Relaxed structures from a DFT study of the aqueous cleavage of the Si-C bond of Si(NH2)3-CH2SiH3 (a cluster model of SiCN) by HF2⁻; 3 further explicit waters

They can include metastable forms and fragments. Learned potentials proposed many of the starting structures.

The reactants' complex (1 C, 2 F, 18 H, 3 N, 3 O and 2 Si atoms, charge -1, singlet), relaxed in B3LYP-D4 in a continuum of water:
29
pbc="F F F"
N 1.041 2.282 -0.386
Si 0.769 0.664 0.04
N -0.551 0.601 1.133
N 0.143 -0.325 -1.362
C 2.364 -0.147 0.519
Si 3.292 0.615 1.958
F -2.083 0.574 -2.528
F -0.793 -2.712 -0.688
O -2.793 1.791 -0.317
O -1.644 -2.212 1.69
O -2.931 -1.909 -2.094
H 1.929 2.591 -0.775
H 0.279 2.908 -0.639
H -0.941 -0.318 1.377
H -0.466 1.167 1.977
H 0.859 -0.441 -2.088
H -0.706 0.102 -1.838
H 2.145 -1.201 0.767
H 3.038 -0.16 -0.357
H 3.806 1.962 1.6
H 4.449 -0.232 2.347
H 2.406 0.758 3.143
H -0.162 -1.304 -1.077
H -2.592 1.363 -1.192
H -2.079 1.439 0.261
H -2.609 -2.174 1.63
H -1.335 -2.442 0.765
H -2.17 -2.266 -1.576
H -2.666 -0.975 -2.287

The products' complex (1 C, 2 F, 18 H, 3 N, 3 O and 2 Si atoms, charge -1, singlet), relaxed in B3LYP-D4 in a continuum of water:
29
pbc="F F F"
N 0.764 2.05 -0.825
Si 0.359 0.664 0.598
N 0.735 -0.58 -0.576
N -1.165 1.436 0.827
C -2.347 -0.132 -2.518
Si -3.254 -0.932 -1.093
F -0.022 -0.535 1.789
F 3.447 -0.322 2.461
O 1.665 1.285 1.427
O 3.441 -1.356 0.021
O 1.685 -1.95 3.461
H 1.699 1.908 -1.216
H 0.108 2.056 -1.612
H 0.682 -0.355 -1.567
H -1.684 0.666 -2.155
H -1.565 2.095 0.167
H -1.887 0.968 1.367
H -3.063 0.306 -3.231
H -1.735 -0.876 -3.054
H -2.332 -1.64 -0.17
H -4.23 -1.936 -1.603
H -4.021 0.071 -0.308
H 0.76 2.994 -0.428
H 0.935 -1.597 2.948
H 2.288 0.65 1.874
H 3.516 -0.997 0.942
H 2.522 -1.099 -0.246
H 2.431 -1.37 3.142
H 0.268 -1.472 -0.422

An intermediate (1 C, 2 F, 18 H, 3 N, 3 O and 2 Si atoms, charge -1, singlet), relaxed in B3LYP-D4 in a continuum of water:
29
pbc="F F F"
N -1.241 -0.069 0.563
Si 0.622 -0.185 -0.066
N 0.145 -1.369 -1.218
N 2.475 -0.27 -0.86
C 1.272 -0.702 1.623
Si 1.282 -2.553 1.874
F -0.872 2.742 1.131
F -2.961 0.639 -1.483
O 0.65 1.449 -0.401
O -0.975 1.789 -2.736
O -3.255 2.801 0.017
H -1.332 0.736 1.197
H -1.563 -0.901 1.064
H 0.767 -1.795 -1.898
H -0.813 -1.681 -1.338
H 3.106 0.371 -0.371
H 2.48 0.014 -1.844
H 0.655 -0.258 2.422
H 2.301 -0.336 1.778
H 2.152 -3.226 0.873
H 1.792 -2.919 3.225
H -0.088 -3.119 1.748
H -1.912 0.113 -0.218
H 2.906 -1.199 -0.819
H 0.049 2.018 0.189
H -1.765 1.347 -2.318
H -0.305 1.742 -2.023
H -2.364 2.822 0.455
H -3.208 1.999 -0.565

An intermediate (1 C, 2 F, 18 H, 3 N, 3 O and 2 Si atoms, charge -1, singlet), relaxed in B3LYP-D4 in a continuum of water:
29
pbc="F F F"
N 0.123 -2.005 -0.569
Si -0.709 -0.467 -0.721
N 0.178 1.049 -0.769
N -0.621 -0.336 1.307
C -2.596 -0.43 -0.667
Si -3.321 1.286 -0.762
F -0.628 -0.554 -2.45
F 1.902 -0.337 2.477
O 2.992 1.874 1.635
O 2.973 0.705 -1.008
O 2.774 -1.689 0.422
H 1.896 -1.845 -0.014
H -0.11 -2.593 0.231
H 0.055 1.596 -1.62
H 0.156 1.673 0.035
H -1.101 -1.126 1.749
H 0.343 -0.316 1.709
H -2.982 -0.909 0.249
H -2.989 -1.003 -1.524
H -2.88 2.121 0.388
H -4.81 1.265 -0.742
H -2.907 1.984 -2.009
H 0.114 -2.583 -1.409
H -1.098 0.502 1.652
H 2.569 1.052 2.011
H 3.099 1.641 0.69
H 1.985 0.826 -0.976
H 3.083 -0.171 -0.571
H 2.511 -1.209 1.256

An intermediate (1 C, 2 F, 18 H, 3 N, 3 O and 2 Si atoms, charge -1, singlet), relaxed in B3LYP-D4 in a continuum of water:
29
pbc="F F F"
N -0.897 0.678 -1.535
Si -0.302 0.2 0.364
N 1.397 -0.54 -0.344
N -1.106 -1.416 -0.011
C 0.262 -0.239 2.171
Si -0.954 0.162 3.511
F -1.776 1.001 0.824
F 1.263 -0.209 -3.103
O 0.565 1.765 0.302
O 1.98 2.207 -2.093
O -0.236 -2.431 -2.473
H -0.211 0.403 -2.259
H -1.783 0.231 -1.776
H 2.195 -0.044 0.059
H 1.493 -1.522 -0.082
H -2.119 -1.326 -0.108
H -0.968 -2.1 0.735
H 0.485 -1.319 2.248
H 1.203 0.284 2.415
H -2.266 -0.519 3.328
H -1.219 1.623 3.637
H -0.471 -0.269 4.861
H -1.038 1.685 -1.621
H -0.562 -2.105 -1.578
H -0.03 2.499 0.505
H 1.496 2.126 -1.237
H 1.783 1.357 -2.557
H 0.326 -1.695 -2.807
H 1.49 -0.488 -1.377
